Relaxed structures: Pm-3m CsBr(110) on P3221 SiO2(01-11)

4 cells of CsBr(110) on 3 of SiO2(01-11), with [1-1-1] along [1-213]; the film is strained by −1.2% and −1.9% in the plane and +1.0% along its normal. The learned potential PET-MAD placed the film on the substrate, for up to three pairs of terminations. DFT then relaxed up to 6 Å on each side of the interface, with the rest of the substrate held and the rest of the film rigid, and the same atoms of each slab alone.

The interface (24 Br, 24 Cs, 108 O and 54 Si atoms), relaxed in r2SCAN+rVV10:
210
Lattice="-2.437 6.8404 0 -12.185 -6.8404 0 0 0 50.4" pbc="T T F"
O -13.514 -1.362 6.756
O -8.64 -1.362 6.756
O -3.766 -1.362 6.756
O -10.377 -3.368 7.555
O -7.94 3.472 7.555
O -3.065 3.472 7.555
Si -9.454 -2.025 7.87
Si -4.58 -2.025 7.87
Si -2.143 4.815 7.87
O -12.298 -5.225 8.02
O -9.861 1.616 8.02
O -4.987 1.616 8.02
Si -10.875 -4.575 8.441
Si -8.438 2.265 8.441
Si -3.564 2.265 8.441
O -12.319 0.99 8.569
O -7.445 0.99 8.569
O -2.571 0.99 8.569
O -10.539 -0.976 8.659
O -5.665 -0.976 8.659
Si -10.815 0.562 8.726
Si -5.941 0.562 8.726
Si -1.067 0.562 8.726
O -3.228 5.864 8.659
O -13.479 -2.534 9.228
O -8.605 -2.534 9.228
O -6.168 4.306 9.228
O -11.085 -4.132 10.001
O -8.648 2.708 10.001
O -3.774 2.708 10.001
O -10.47 0.84 10.671
O -5.596 0.84 10.671
O -0.722 0.84 10.671
Si -13.465 -2.137 10.759
Si -8.591 -2.137 10.759
Si -6.154 4.703 10.759
O -12.473 -0.868 11.043
O -7.599 -0.867 11.043
O -2.725 -0.868 11.043
Si -12.012 -4.604 11.193
Si -9.575 2.236 11.193
Si -4.701 2.236 11.193
O -10.006 -1.704 11.394
O -5.132 -1.704 11.394
O -2.695 5.136 11.394
O -13.042 -3.454 11.622
O -8.168 -3.454 11.622
Si -11.025 -0.511 11.614
Si -6.151 -0.511 11.614
Si -1.277 -0.511 11.614
O -5.731 3.386 11.622
O -11.078 -4.918 12.449
O -8.641 1.922 12.449
O -3.767 1.922 12.449
O -11.078 -0.194 13.189
O -6.204 -0.194 13.189
O -1.33 -0.194 13.189
Si -11.053 -4.657 14.044
Si -8.616 2.183 14.044
Si -3.742 2.183 14.044
O -12.947 -1.725 14.193
O -8.073 -1.725 14.193
O -3.199 -1.725 14.193
O -10.093 -3.396 14.365
O -7.656 3.445 14.365
O -2.782 3.444 14.365
Si -12.012 -0.438 14.48
Si -7.138 -0.438 14.48
Si -2.264 -0.438 14.48
O -12.53 -4.321 14.595
O -10.093 2.519 14.595
O -5.219 2.519 14.595
O -12.947 0.849 14.767
O -8.073 0.849 14.767
O -3.199 0.849 14.767
Si -13.49 -3.06 14.915
Si -8.616 -3.06 14.915
Si -6.179 3.78 14.915
O -11.078 -0.683 15.77
O -6.204 -0.683 15.77
O -1.33 -0.683 15.77
O -13.515 -2.799 16.511
O -8.641 -2.799 16.511
O -6.204 4.042 16.511
Si -11.053 -0.421 17.366
Si -6.179 -0.421 17.366
Si -1.305 -0.421 17.366
O -10.51 -4.33 17.514
O -8.073 2.51 17.514
O -3.199 2.51 17.514
O -10.093 0.84 17.686
O -5.219 0.84 17.686
O -0.345 0.84 17.686
Si -9.575 -3.043 17.802
Si -7.138 3.797 17.802
Si -2.264 3.797 17.802
O -12.53 -0.085 17.916
O -7.656 -0.085 17.916
O -2.782 -0.085 17.916
O -10.51 -1.756 18.089
O -5.636 -1.756 18.089
O -3.199 5.085 18.089
Si -11.053 -5.665 18.237
Si -8.616 1.176 18.237
Si -3.742 1.176 18.237
O -8.641 -3.287 19.092
O -6.204 3.553 19.092
O -1.33 3.553 19.092
O -11.078 -5.403 19.832
O -8.641 1.437 19.832
O -3.767 1.437 19.832
Si -13.498 -3.059 20.697
Si -8.581 -2.901 20.653
O -0.862 -0.144 20.707
Si -6.173 3.776 20.704
O -10.619 -0.006 20.766
O -7.54 -1.733 20.921
O -5.501 -0.134 20.873
O -12.513 -1.809 20.981
Si -12.086 -5.739 21.057
Si -9.561 1.146 21.102
O -5.233 5.03 21.054
O -10.042 -2.579 21.196
Si -4.629 1.194 21.177
O -2.783 4.134 21.239
O -5.221 -2.752 21.266
O -12.941 -4.407 21.401
O -5.641 2.431 21.402
O -8.069 -4.286 21.611
Si -11.086 -1.37 21.552
Si -6.088 -1.427 21.616
Si -3.751 5.396 21.587
O -11.171 -6.191 22.298
O -8.561 0.821 22.284
O -3.714 1.038 22.489
O -11.026 -1.037 23.101
O -3.706 5.723 23.146
O -6.169 -1.143 23.191
Si -8.468 -4.031 23.431
O -8.278 -2.478 23.576
O -9.968 -4.442 23.689
Si -10.958 -5.735 23.826
Si -8.428 1.227 23.855
O -7.36 2.422 23.947
O -12.848 -2.594 24.094
Si -3.569 1.212 24.108
O -9.903 1.834 24.19
O -5.452 4.191 24.291
Si -7.229 -1.475 24.423
O -2.592 2.48 24.387
O -12.321 -5.21 24.485
Si -11.784 -1.386 24.533
Si -4.411 5.454 24.627
O -8.039 -0.062 24.689
O -12.748 -0.039 24.724
O -3.016 -0.115 24.782
O -5.01 1.593 24.77
Si -6.058 2.825 24.81
Si -1.103 2.889 24.806
O -6.726 -2.1 25.739
O -10.893 -1.73 25.739
O -3.439 5.21 25.813
Br -6.847 2.966 26.9
Br -13.02 -3.8 27.034
Cs -9.09 -2.949 27.5
Cs -13.677 -0.153 27.603
Cs -6.16 -0.338 27.912
Br -9.9 0.548 28.342
Cs -3.904 3.809 28.382
Br -2.764 0.27 28.55
Br -10.037 -4.652 31.173
Br -7.397 -1.393 31.215
Br -2.467 5.437 31.235
Cs -11.052 -1.204 31.267
Cs -8.761 2.047 31.272
Cs -1.386 1.991 31.331
Br -5.154 2.14 31.328
Cs -3.823 -1.274 31.471
Br -12.355 -3.033 34.336
Cs -8.699 -3.033 34.336
Cs -13.573 0.387 34.336
Br -9.918 0.387 34.336
Cs -6.262 0.387 34.336
Br -2.607 0.387 34.336
Br -7.481 3.807 34.336
Cs -3.825 3.807 34.336
Br -9.918 -4.744 37.386
Cs -11.136 -1.323 37.386
Br -7.481 -1.323 37.386
Cs -3.825 -1.323 37.386
Cs -8.699 2.097 37.386
Br -5.044 2.097 37.386
Cs -1.388 2.097 37.386
Br -2.607 5.517 37.386
Br -12.362 -3.037 40.446
Cs -8.688 -3.026 40.442
Cs -13.562 0.394 40.442
Br -9.925 0.383 40.446
Cs -6.252 0.394 40.442
Br -2.614 0.383 40.446
Br -7.488 3.803 40.446
Cs -3.814 3.814 40.442
Br -9.919 -4.745 43.493
Cs -11.136 -1.323 43.48
Br -7.482 -1.325 43.493
Cs -3.825 -1.323 43.48
Cs -8.699 2.097 43.48
Br -5.045 2.095 43.493
Cs -1.388 2.097 43.48
Br -2.608 5.516 43.493

The strained slab of Pm-3m CsBr(110) alone (24 Br and 24 Cs atoms), relaxed in r2SCAN+rVV10:
48
Lattice="-2.437 6.8404 0 -12.185 -6.8404 0 0 0 28.8" pbc="T T F"
Br -12.336 -3.019 6.762
Cs -8.688 -3.014 6.787
Cs -13.558 0.407 6.773
Br -9.906 0.404 6.766
Cs -6.248 0.414 6.772
Br -2.593 0.408 6.764
Br -7.471 3.832 6.755
Cs -3.81 3.826 6.787
Br -9.906 -4.729 9.817
Cs -11.117 -1.311 9.826
Br -7.469 -1.302 9.81
Cs -3.813 -1.317 9.825
Cs -8.684 2.118 9.822
Br -5.034 2.107 9.805
Cs -1.373 2.114 9.828
Br -2.593 5.532 9.813
Br -12.341 -3.019 12.889
Cs -8.686 -3.019 12.889
Cs -13.56 0.401 12.889
Br -9.904 0.401 12.889
Cs -6.249 0.401 12.889
Br -2.593 0.401 12.889
Br -7.467 3.821 12.889
Cs -3.812 3.821 12.889
Br -9.904 -4.73 15.938
Cs -11.123 -1.309 15.938
Br -7.467 -1.309 15.938
Cs -3.812 -1.309 15.938
Cs -8.686 2.111 15.938
Br -5.03 2.111 15.938
Cs -1.375 2.111 15.938
Br -2.593 5.531 15.938
Br -12.348 -3.023 18.998
Cs -8.675 -3.012 18.995
Cs -13.549 0.408 18.995
Br -9.911 0.397 18.998
Cs -6.238 0.408 18.995
Br -2.6 0.397 18.998
Br -7.474 3.817 18.998
Cs -3.801 3.828 18.995
Br -9.905 -4.731 22.045
Cs -11.123 -1.309 22.033
Br -7.468 -1.311 22.045
Cs -3.812 -1.309 22.033
Cs -8.686 2.111 22.033
Br -5.031 2.109 22.045
Cs -1.375 2.111 22.033
Br -2.594 5.53 22.045
